Relaxed structures: I41/amd WB(112) on I41/amd YSi2(001)

2 cells of WB(112) on 5 of YSi2(001), with [1-10] along [2-10]; the film is strained by +1.6% and +0.1% in the plane and −0.4% along its normal. The learned potential PET-MAD placed the film on the substrate, for up to three pairs of terminations. DFT then relaxed up to 6 Å on each side of the interface, with the rest of the substrate held and the rest of the film rigid, and the same atoms of each slab alone.

The interface (48 B, 40 Si, 48 W and 20 Y atoms), relaxed in r2SCAN+rVV10:
156
Lattice="3.9527 7.9054 0 -7.9054 3.9527 0 0 0 40.32" pbc="T T F"
Si -5.926 3.947 7.2
Si -1.973 3.947 7.2
Si -5.926 7.899 7.2
Si -1.973 7.9 7.2
Si 1.979 7.9 7.2
Y -3.948 1.973 8.296
Y 0.004 1.974 8.296
Y -3.948 5.926 8.296
Y 0.004 5.926 8.296
Y -3.948 9.879 8.296
Si -5.926 3.949 9.488
Si -1.973 3.949 9.488
Si -5.926 7.902 9.488
Si -1.973 7.902 9.488
Si 1.98 7.902 9.488
Si -1.973 1.973 10.737
Si -5.926 5.926 10.737
Si -1.973 5.926 10.737
Si 1.98 5.926 10.737
Si -1.973 9.879 10.737
Y -3.953 3.951 11.928
Y 0 3.952 11.928
Y -3.953 7.904 11.928
Y 0 7.904 11.928
Y 3.953 7.904 11.928
Si -1.976 1.976 13.046
Si -5.929 5.929 13.046
Si -1.976 5.929 13.046
Si 1.976 5.929 13.046
Si -1.976 9.882 13.046
Si -3.953 1.976 14.297
Si 0 1.976 14.297
Si -3.953 5.929 14.297
Si 0 5.929 14.297
Si -3.953 9.882 14.297
Y -1.968 3.955 15.405
Y -5.905 7.91 15.447
Y -5.904 3.94 15.468
Y -1.988 7.935 15.487
Y 1.977 7.898 15.455
Si 0.042 1.954 16.608
Si -0.01 6.001 16.648
Si -3.844 5.951 16.662
Si -4.036 9.82 16.664
Si 0.034 9.805 16.676
Si -0.045 3.998 17.743
Si -3.818 3.947 17.83
Si 3.924 7.891 17.873
Si -3.911 7.874 17.97
Si -0.021 7.845 18.078
Y -1.982 9.959 18.795
Y -1.937 1.937 18.901
Y -5.838 5.788 18.887
Y 1.914 5.814 19.282
Y -1.837 5.856 19.56
Si 0.151 3.578 19.959
Si -3.811 3.857 20.169
Si -3.984 11.684 20.239
Si -3.898 7.825 20.328
Si -0.099 8.613 20.442
B -0.343 2.357 21.72
B -4.859 3.236 21.781
B -2.688 7.177 21.822
B 1.667 6.256 21.882
W 2.075 8.508 21.931
W -4.348 5.606 21.968
W -2.411 9.438 21.979
W 0.121 4.619 22.112
W -2.476 3.364 22.376
W -6.885 4.398 22.394
B -2.053 5.636 22.409
B -6.536 6.646 22.394
W -0.464 7.273 22.462
W -4.959 8.345 22.5
B -0.142 9.609 22.524
B -4.566 10.595 22.478
B -3.253 5.009 23.844
B 1.198 4.004 23.942
B 3.193 7.984 23.865
B -1.272 8.963 23.877
W -0.413 2.368 24.063
W -4.864 3.347 24.079
W 1.584 6.334 24.131
W -2.88 7.282 24.085
W -1.016 5.116 24.535
W -5.445 6.109 24.514
W 0.983 9.067 24.514
W -3.449 10.065 24.504
B -2.595 3.453 24.677
B -7.038 4.44 24.692
B -0.623 7.4 24.721
B -5.062 8.39 24.744
B 0.708 1.802 26.022
B -3.739 2.784 26.017
B 2.7 5.755 26.044
B -1.779 6.738 26.037
W 1.086 4.09 26.22
W -3.372 5.059 26.199
W 3.073 8.038 26.195
W -1.387 9.016 26.199
W -1.475 2.888 26.644
W -5.921 3.88 26.655
W 0.495 6.843 26.665
W -3.944 7.827 26.655
B -1.113 5.18 26.842
B -5.559 6.17 26.84
B 0.864 9.133 26.842
B -3.583 10.123 26.84
B -2.253 4.51 28.165
B -5.711 7.473 28.165
B -0.277 8.462 28.165
B -3.735 11.425 28.165
W 0.588 1.857 28.344
W -3.858 2.846 28.345
W 2.565 5.81 28.344
W -1.882 6.799 28.345
W 0.01 4.622 28.787
W -4.443 5.598 28.786
W 1.986 8.575 28.787
W -2.467 9.551 28.786
B -1.602 2.953 28.953
B -6.052 3.939 28.953
B 0.374 6.905 28.953
B -4.075 7.892 28.953
B -2.756 2.287 30.319
B -6.21 5.258 30.317
B -0.78 6.239 30.319
B -4.234 9.211 30.317
W -2.391 4.569 30.497
W -5.842 7.548 30.497
W -0.415 8.522 30.497
W -3.865 11.501 30.497
W -0.475 2.406 30.851
W -4.937 3.362 30.851
W 1.502 6.358 30.851
W -2.961 7.315 30.851
B -0.125 4.684 31.06
B -4.574 5.669 31.06
B 1.852 8.637 31.06
B -2.598 9.622 31.06
W -2.874 2.327 32.554
W -6.315 5.326 32.553
W -0.897 6.279 32.554
W -4.338 9.279 32.553
B -1.312 3.989 32.89
W 0.993 4.137 32.855
W -3.465 5.103 32.854
B -4.732 7.033 32.89
B 0.664 7.942 32.89
W 2.969 8.09 32.855
W -1.489 9.056 32.854
B -2.756 10.986 32.89
B -0.518 2.437 33.172
B -4.988 3.38 33.17
B 1.458 6.389 33.172
B -3.011 7.332 33.17

The strained slab of I41/amd WB(112) alone (48 B and 48 W atoms), relaxed in r2SCAN+rVV10:
96
Lattice="3.9527 7.9054 0 -7.9054 3.9527 0 0 0 25.6" pbc="T T F"
B -0.332 2.361 7.088
B -4.788 3.329 7.089
B 1.645 6.314 7.088
B -2.812 7.282 7.089
B -2.019 5.71 7.332
B -6.504 6.622 7.331
B -0.042 9.662 7.33
B -4.528 10.575 7.334
W 0.105 4.596 7.429
W -4.339 5.591 7.429
W 2.081 8.55 7.429
W -2.362 9.544 7.429
W -2.446 3.42 7.718
W -6.904 4.385 7.718
W -0.47 7.374 7.718
W -4.928 8.337 7.719
B 1.237 4.046 9.223
B -3.219 5.015 9.223
B 3.214 7.999 9.223
B -1.242 8.968 9.223
W -0.366 2.393 9.435
W -4.835 3.337 9.436
W 1.611 6.346 9.435
W -2.859 7.29 9.436
W -0.932 5.138 9.781
W -5.394 6.096 9.781
W 1.044 9.091 9.781
W -3.418 10.049 9.781
B -2.542 3.465 9.965
B -6.997 4.435 9.965
B -0.565 7.418 9.965
B -5.021 8.387 9.965
B 0.745 1.806 11.33
B -3.699 2.8 11.33
B 2.722 5.759 11.33
B -1.722 6.752 11.33
W 1.122 4.097 11.499
W -3.329 5.077 11.499
W 3.098 8.05 11.499
W -1.352 9.029 11.499
W -1.441 2.899 11.96
W -5.885 3.894 11.96
W 0.535 6.852 11.96
W -3.909 7.846 11.96
B -1.086 5.197 12.142
B -5.533 6.187 12.14
B 0.89 9.15 12.142
B -3.557 10.14 12.14
B -2.227 4.527 13.465
B -5.684 7.49 13.465
B -0.25 8.479 13.465
B -3.708 11.442 13.465
W 0.615 1.874 13.644
W -3.832 2.863 13.645
W 2.591 5.827 13.644
W -1.855 6.816 13.645
W 0.036 4.639 14.087
W -4.417 5.615 14.086
W 2.013 8.592 14.087
W -2.44 9.568 14.086
B -1.576 2.97 14.253
B -6.025 3.956 14.253
B 0.401 6.922 14.253
B -4.049 7.909 14.253
B -2.73 2.304 15.619
B -6.184 5.276 15.617
B -0.753 6.256 15.619
B -4.207 9.228 15.617
W -2.365 4.586 15.797
W -5.815 7.566 15.797
W -0.388 8.539 15.797
W -3.839 11.518 15.797
W -0.448 2.422 16.151
W -4.911 3.379 16.151
W 1.528 6.375 16.151
W -2.934 7.332 16.151
B -0.098 4.701 16.36
B -4.548 5.686 16.36
B 1.878 8.654 16.36
B -2.571 9.639 16.36
W -2.847 2.344 17.854
W -6.288 5.343 17.853
W -0.871 6.296 17.854
W -4.312 9.296 17.853
B -1.286 4.006 18.19
W 1.019 4.154 18.155
W -3.438 5.12 18.154
B -4.706 7.05 18.19
B 0.69 7.959 18.19
W 2.996 8.107 18.155
W -1.462 9.073 18.154
B -2.73 11.003 18.19
B -0.492 2.454 18.472
B -4.961 3.397 18.47
B 1.484 6.406 18.472
B -2.985 7.35 18.47
